Relaxed crystal structures

CaIrO3 (Cmcm), relaxed in HSE06:
{"group": "Cmcm", "cell": {"a": 3.162, "b": 9.846, "c": 7.232}, "sites": [["Ca", "4c", 0, 0.2488, 0.25], ["Ir", "4a", 0, 0, 0], ["O", "4c", 0, 0.9222, 0.25], ["O", "8f", 0, 0.3757, 0.5488]]}

CoTeO3 (Pbca), relaxed in r2SCAN:
{"group": "Pbca", "cell": {"a": 7.287, "b": 6.311, "c": 12.361}, "sites": [["Co", "8c", 0.1125, 0.1391, 0.4127], ["Te", "8c", 0.0622, 0.0947, 0.1451], ["O", "8c", 0.031, 0.3478, 0.0657], ["O", "8c", 0.8415, 0.9691, 0.0904], ["O", "8c", 0.9707, 0.1999, 0.276]]}

Ba2CuOsO6 (I4/m), relaxed in r2SCAN:
{"group": "I4/m", "cell": {"a": 5.54, "c": 8.732}, "sites": [["Ba", "4d", 0, 0.5, 0.25], ["Cu", "2a", 0, 0, 0], ["Os", "2b", 0, 0, 0.5], ["O", "4e", 0, 0, 0.2809], ["O", "8h", 0.2291, 0.2814, 0]]}
